Relaxed point defects in BaGeO3 (P212121)

Each is one defect in a periodic cell, named by the atoms that it adds and removes. Nearby atoms may have rearranged, and its site needn't be the most stable one. Unless it was free, the lattice is the bulk crystal's, which may come from another functional.

One interstitial Ni atom (Ba16Ge16NiO48, charge +2, atomic moments summing to 1.9 μB), loosely relaxed in r2SCAN:
81
Lattice="9.2501 -5.7348 0 -9.2501 -5.7348 0 0 0 -12.875" pbc="T T T"
O 3.257 -4.655 -12.253
O -1.24 -10.229 -12.151
O -5.904 -4.669 -12.163
O -1.451 -4.419 -12.044
Ge 1.538 -10.478 -11.891
O -8.05 -6.435 -11.855
Ge 6.21 -4.661 -11.886
Ge 1.452 -4.645 -11.898
O -3.417 -6.44 -11.836
Ge -3.238 -4.715 -11.846
O 5.928 -6.371 -11.716
O 1.122 -6.345 -11.687
Ba 3.574 -7.265 -11.238
Ba -5.648 -7.745 -11.066
Ba -1.129 -7.53 -11.071
Ba -0.974 -1.815 -11.049
O -3.414 -9.277 -10.615
O 1.211 -3.498 -10.622
O 1.607 -9.522 -10.403
O -3.887 -3.842 -10.44
Ni -5.751 -4.348 -9.871
O -5.852 -6.104 -8.902
O -1.144 -6.347 -8.683
O 3.391 -6.286 -8.729
O 8.051 -6.292 -8.722
Ba 1.127 -4.656 -8.242
Ba 5.627 -4.673 -8.225
O 3.468 -9.192 -8.089
Ba 0.811 -10.326 -8.02
O 3.445 -3.174 -7.987
Ba -3.268 -4.571 -7.937
Ge 3.111 -7.543 -7.568
Ge -6.137 -7.261 -7.579
O -1.024 -3.366 -7.552
O -1.359 -9.174 -7.511
Ge -1.528 -7.45 -7.391
Ge -1.426 -1.678 -7.412
O 1.341 -1.466 -7.169
O 1.343 -7.578 -7.126
O 6.02 -7.457 -7.137
O -3.314 -7.233 -7.123
O 3.675 -7.233 -5.889
O -5.63 -6.776 -5.907
O -0.952 -6.948 -5.751
O -0.946 -1.104 -5.766
Ge 0.859 -6.894 -5.492
Ge 5.434 -6.911 -5.504
Ge -3.856 -6.788 -5.454
Ge 0.857 -1.046 -5.456
O 1.205 -5.187 -5.423
O 5.628 -5.184 -5.381
O -8.134 -5.076 -5.221
O -3.494 -5.108 -5.181
Ba -1.336 -9.663 -4.592
Ba -1.185 -3.905 -4.57
Ba 3.365 -3.888 -4.642
Ba -5.898 -3.903 -4.512
O -3.616 -7.989 -4.225
O 1.15 -7.957 -4.152
O -3.445 -2.234 -4.18
O 1.175 -2.239 -4.235
O 3.511 -5.116 -2.314
O -5.767 -5.118 -2.204
O -1.238 -5.095 -2.175
O 8.222 -5.121 -2.215
Ba -3.392 -6.799 -1.82
Ba 1.233 -6.763 -1.81
Ba 5.911 -6.809 -1.825
Ba 1.262 -1.118 -1.794
O -1.114 -8.011 -1.152
O 3.493 -8.013 -1.073
O -1.129 -2.261 -1.087
O 3.525 -2.336 -1.089
Ge -0.752 -9.697 -0.955
Ge 3.847 -4.04 -0.994
Ge -5.447 -3.983 -0.935
Ge -0.925 -3.974 -0.886
O 5.641 -4.168 -0.663
O 0.881 -4.123 -0.644
O -3.66 -4.028 -0.584
O 1.041 -9.696 -0.549

One interstitial Ni atom (Ba16Ge16NiO48, charge +4, atomic moments summing to 3.7 μB), loosely relaxed in r2SCAN:
81
Lattice="9.2501 -5.7348 0 -9.2501 -5.7348 0 0 0 -12.875" pbc="T T T"
O -5.805 -4.656 -12.308
O 3.206 -4.679 -12.253
O -1.236 -10.239 -12.117
O -1.582 -4.403 -11.969
Ge -7.561 -4.751 -11.916
Ge -3.386 -4.721 -11.869
Ge 1.402 -4.686 -11.894
Ge 6.215 -4.681 -11.885
O -7.973 -6.412 -11.788
O -3.524 -6.442 -11.834
O 5.93 -6.396 -11.767
O 1.082 -6.388 -11.698
Ba 3.57 -7.281 -11.304
Ba -1.226 -7.481 -11.095
Ba -0.947 -1.765 -11.052
Ba -5.664 -7.849 -11.021
O -3.418 -9.311 -10.605
O 1.158 -3.528 -10.627
O 1.884 -9.561 -10.37
O -4.052 -3.878 -10.404
Ni -5.717 -4.401 -9.676
O -5.782 -6.076 -8.903
O 3.404 -6.329 -8.77
O -1.144 -6.345 -8.686
O 8.042 -6.274 -8.722
Ba 1.136 -4.665 -8.258
Ba 5.617 -4.684 -8.224
O 3.448 -3.106 -8.143
Ba 0.738 -10.302 -8.011
O 3.488 -9.231 -7.996
Ba -3.14 -4.543 -7.889
Ge 3.113 -7.535 -7.569
Ge -6.116 -7.252 -7.554
O -1.391 -9.166 -7.459
O -0.954 -3.329 -7.504
Ge -1.547 -7.441 -7.392
Ge -1.405 -1.65 -7.399
O 1.367 -1.418 -7.192
O 1.346 -7.581 -7.144
O 6.041 -7.462 -7.135
O -3.332 -7.205 -7.134
O 3.681 -7.213 -5.901
O -5.622 -6.812 -5.884
O -0.956 -6.894 -5.77
O -0.927 -1.046 -5.768
Ge 0.85 -6.893 -5.517
Ge 5.441 -6.908 -5.514
Ge 0.877 -1.019 -5.467
Ge -3.838 -6.78 -5.448
O 1.234 -5.192 -5.425
O 5.632 -5.186 -5.35
O -8.118 -5.042 -5.269
O -3.478 -5.094 -5.203
Ba -1.334 -9.659 -4.558
Ba -5.89 -3.893 -4.57
Ba 3.382 -3.872 -4.596
Ba -1.168 -3.887 -4.545
O -3.587 -7.99 -4.232
O 1.131 -7.955 -4.174
O -3.432 -2.244 -4.197
O 1.184 -2.216 -4.249
O -5.733 -5.154 -2.298
O 3.49 -5.14 -2.298
O -0.974 -10.858 -2.169
O -1.307 -5.112 -2.123
Ba 5.919 -6.762 -1.854
Ba -3.427 -6.867 -1.807
Ba 1.215 -6.783 -1.814
Ba 1.257 -1.12 -1.806
O 3.51 -8.01 -1.224
O -1.124 -8.026 -1.133
Ge -5.41 -3.97 -1.079
O 3.474 -2.371 -1.099
O -1.155 -2.273 -1.072
Ge 3.828 -4.068 -0.974
Ge -0.724 -9.699 -0.9
Ge -1.04 -3.993 -0.812
O 5.62 -4.151 -0.646
O 0.775 -4.143 -0.612
O -3.631 -3.991 -0.63
O 1.068 -9.645 -0.483

One interstitial Ni atom (Ba16Ge16NiO48), loosely relaxed in r2SCAN:
81
Lattice="9.2501 -5.7348 0 -9.2501 -5.7348 0 0 0 -12.875" pbc="T T T"
O -5.757 -4.654 -12.316
O 3.339 -4.604 -12.255
O -1.276 -4.544 -12.245
O -1.272 -10.245 -12.096
O 1.211 -0.782 -12.086
Ge -3.089 -4.655 -11.96
Ge 1.543 -4.678 -11.916
Ge 6.174 -4.656 -11.893
O -3.331 -6.377 -11.817
O 5.898 -6.37 -11.76
O 1.232 -6.383 -11.724
Ge -7.502 -4.871 -11.747
Ba -5.614 -7.63 -11.174
Ba 3.621 -7.6 -11.163
Ba -1.032 -7.559 -11.094
Ba -0.97 -1.834 -11.109
O -3.376 -3.523 -10.67
O -3.45 -9.274 -10.611
O 1.238 -3.554 -10.627
O 1.523 -9.357 -10.433
Ni -6.585 -4.924 -9.611
O -5.65 -6.325 -8.802
O -1.229 -6.357 -8.711
O 3.356 -6.444 -8.731
O 7.944 -6.305 -8.736
Ba 1.038 -4.705 -8.265
Ba 5.524 -4.721 -8.269
Ba -3.546 -4.547 -8.232
Ba 0.627 -10.24 -7.884
O -1.159 -3.4 -7.615
O 3.348 -3.336 -7.622
O 3.316 -9.274 -7.52
O -1.55 -9.117 -7.457
Ge -6.163 -7.359 -7.463
Ge 3.029 -7.553 -7.433
Ge -1.679 -7.385 -7.384
Ge -1.536 -1.711 -7.444
O 1.301 -1.416 -7.178
O 1.231 -7.444 -7.099
O 5.914 -7.433 -7.111
O -3.446 -7.135 -7.109
O 3.584 -6.947 -5.808
O -5.718 -6.815 -5.785
O -1.007 -1.137 -5.809
O -1.08 -6.873 -5.749
Ge 0.723 -6.809 -5.466
Ge 5.379 -6.83 -5.476
Ge 0.788 -1.061 -5.459
Ge -3.93 -6.726 -5.413
O 1.077 -5.109 -5.391
O 5.683 -5.121 -5.355
O -3.583 -5.044 -5.177
O 1.015 -10.833 -5.142
Ba 3.325 -3.901 -4.67
Ba -1.282 -3.874 -4.617
Ba -5.947 -3.843 -4.61
Ba -1.373 -9.602 -4.48
O 1.102 -2.28 -4.268
O -3.606 -7.94 -4.209
O 1.031 -7.925 -4.172
O -3.524 -2.185 -4.174
O -5.691 -5.148 -2.361
O -1.056 -5.178 -2.316
O 3.563 -5.139 -2.332
O -0.971 -10.847 -2.156
Ba 1.322 -1.042 -1.873
Ba -3.286 -6.83 -1.797
Ba 1.316 -6.83 -1.773
Ba 5.966 -6.808 -1.786
O -1.043 -2.337 -1.262
O 3.6 -8.053 -1.227
O 3.58 -2.326 -1.184
O -1.022 -8.057 -1.098
Ge -5.35 -4.027 -1.077
Ge -0.757 -4.036 -1.034
Ge 3.869 -4.034 -1.026
Ge -0.635 -9.744 -0.848
O -3.539 -4.109 -0.766
O 1.037 -4.162 -0.704
O 5.665 -4.129 -0.682
O 1.125 -9.77 -0.427

One interstitial Ni atom (Ba16Ge16NiO48, charge +1, atomic moments summing to 1 μB), loosely relaxed in r2SCAN:
81
Lattice="9.2501 -5.7348 0 -9.2501 -5.7348 0 0 0 -12.875" pbc="T T T"
O -1.224 -10.121 -12.179
O -5.938 -4.578 -12.164
O 3.281 -4.438 -12.202
O -1.381 -4.374 -12.115
Ge 1.483 -10.382 -11.914
Ge -3.169 -4.633 -11.878
Ge 1.471 -4.503 -11.894
Ge 6.228 -4.538 -11.885
O -3.358 -6.36 -11.814
O -8.078 -6.349 -11.822
O 5.956 -6.254 -11.769
O 1.152 -6.215 -11.774
Ba 3.602 -7.113 -11.253
Ba -5.64 -7.513 -11.064
Ba -1.025 -7.493 -11.078
Ba -1.021 -1.786 -11.077
O -3.398 -9.201 -10.573
O 1.202 -3.429 -10.56
O 1.424 -9.327 -10.512
O -3.744 -3.665 -10.53
Ni -5.767 -3.92 -10.153
O -5.8 -6.396 -8.661
O -1.181 -6.42 -8.676
O 8.08 -6.409 -8.705
O 3.371 -6.267 -8.716
O 3.43 -9.193 -8.188
Ba 1.069 -4.689 -8.202
Ba 5.655 -4.702 -8.207
Ba 0.973 -10.5 -8.144
Ba -3.47 -4.764 -8.099
Ge 3.099 -7.57 -7.602
O -1.242 -9.271 -7.544
O -1.175 -3.503 -7.535
O 3.424 -3.495 -7.51
Ge -1.494 -7.557 -7.396
Ge -6.132 -7.524 -7.382
Ge -1.493 -1.796 -7.418
O 5.958 -7.458 -7.155
O 1.332 -7.595 -7.137
O -3.291 -7.436 -7.069
O 1.316 -1.699 -7.079
O 3.64 -7.294 -5.897
O -0.94 -7.031 -5.753
O -1.01 -1.228 -5.761
O -5.619 -6.966 -5.726
Ge 0.87 -6.964 -5.482
Ge 5.393 -6.975 -5.498
Ge -3.819 -6.903 -5.416
Ge 0.785 -1.161 -5.428
O 1.183 -5.254 -5.35
O 5.615 -5.257 -5.307
O -8.154 -5.189 -5.271
O -3.508 -5.198 -5.244
Ba -1.32 -9.724 -4.652
Ba -5.909 -4.004 -4.573
Ba -1.23 -3.983 -4.634
Ba 3.348 -3.92 -4.617
O -3.507 -2.315 -4.176
O -3.507 -8.044 -4.144
O 1.169 -8.034 -4.146
O 1.085 -2.299 -4.149
O -5.768 -5.06 -2.21
O -1.151 -5.057 -2.199
O 3.529 -5.071 -2.226
O 8.158 -5.066 -2.24
Ba 5.893 -6.732 -1.864
Ba -3.354 -6.747 -1.812
Ba 1.259 -6.702 -1.841
Ba 1.255 -1.054 -1.798
O -1.069 -7.935 -1.171
O 3.511 -7.953 -1.068
O -1.155 -2.194 -1.13
O 3.54 -2.22 -1.147
Ge -0.757 -9.632 -1.003
Ge 3.861 -3.916 -0.972
Ge -5.44 -3.926 -0.938
Ge -0.871 -3.895 -0.941
O 1.04 -9.721 -0.655
O -3.646 -4.021 -0.636
O 5.658 -4.006 -0.648
O 0.934 -3.945 -0.649

One interstitial Ni atom (Ba16Ge16NiO48, charge +3, atomic moments summing to 2.8 μB), loosely relaxed in r2SCAN:
81
Lattice="9.2501 -5.7348 0 -9.2501 -5.7348 0 0 0 -12.875" pbc="T T T"
O 3.228 -4.696 -12.253
O -5.845 -4.641 -12.253
O -1.225 -10.25 -12.121
O -1.554 -4.417 -11.99
Ge -7.613 -4.746 -11.906
Ge -3.35 -4.72 -11.867
Ge 1.423 -4.692 -11.891
Ge 6.226 -4.693 -11.872
O -7.991 -6.415 -11.781
O -3.515 -6.438 -11.828
O 1.098 -6.388 -11.652
O 5.943 -6.401 -11.688
Ba 3.573 -7.28 -11.303
Ba -1.214 -7.482 -11.102
Ba -5.662 -7.848 -11.047
Ba -0.936 -1.8 -11.046
O -3.404 -9.295 -10.613
O 1.185 -3.525 -10.632
O 1.839 -9.555 -10.358
O -4.037 -3.882 -10.405
Ni -5.732 -4.401 -9.724
O -5.809 -6.07 -8.923
O 3.408 -6.329 -8.765
O -1.154 -6.329 -8.692
O 8.047 -6.248 -8.724
Ba 1.133 -4.679 -8.264
Ba 5.623 -4.693 -8.235
O 3.457 -3.1 -8.174
Ba 0.747 -10.295 -7.987
O 3.476 -9.227 -8.022
Ba -3.174 -4.535 -7.878
Ge 3.11 -7.536 -7.564
Ge -6.119 -7.254 -7.571
O -0.967 -3.321 -7.594
O -1.395 -9.153 -7.496
Ge -1.552 -7.429 -7.4
Ge -1.401 -1.645 -7.419
O 1.366 -1.432 -7.198
O 1.344 -7.572 -7.136
O 6.047 -7.461 -7.139
O -3.337 -7.196 -7.139
O 3.694 -7.225 -5.901
O -5.628 -6.813 -5.901
O -0.966 -6.905 -5.772
O -0.919 -1.081 -5.776
Ge 0.843 -6.872 -5.504
Ge 5.455 -6.902 -5.511
Ge -3.847 -6.778 -5.451
Ge 0.883 -1.024 -5.468
O 1.217 -5.173 -5.438
O 5.636 -5.174 -5.39
O -8.118 -5.047 -5.275
O -3.505 -5.091 -5.193
Ba -1.328 -9.648 -4.56
Ba 3.374 -3.899 -4.602
Ba -5.905 -3.871 -4.528
Ba -1.174 -3.897 -4.534
O -3.6 -7.986 -4.233
O 1.119 -7.947 -4.172
O -3.419 -2.228 -4.192
O 1.194 -2.213 -4.244
O -5.761 -5.149 -2.256
O 3.504 -5.136 -2.309
O -0.973 -10.858 -2.188
O -1.31 -5.088 -2.148
Ba -3.415 -6.835 -1.817
Ba 1.198 -6.758 -1.82
Ba 5.932 -6.8 -1.831
Ba 1.258 -1.159 -1.778
O 3.489 -8.006 -1.199
O -1.132 -8.023 -1.126
O 3.512 -2.373 -1.075
Ge 3.845 -4.075 -0.98
Ge -5.441 -3.966 -1.034
O -1.131 -2.264 -1.039
Ge -0.741 -9.701 -0.918
Ge -0.993 -3.986 -0.841
O 0.814 -4.181 -0.621
O 5.638 -4.205 -0.644
O -3.663 -3.981 -0.602
O 1.054 -9.643 -0.487
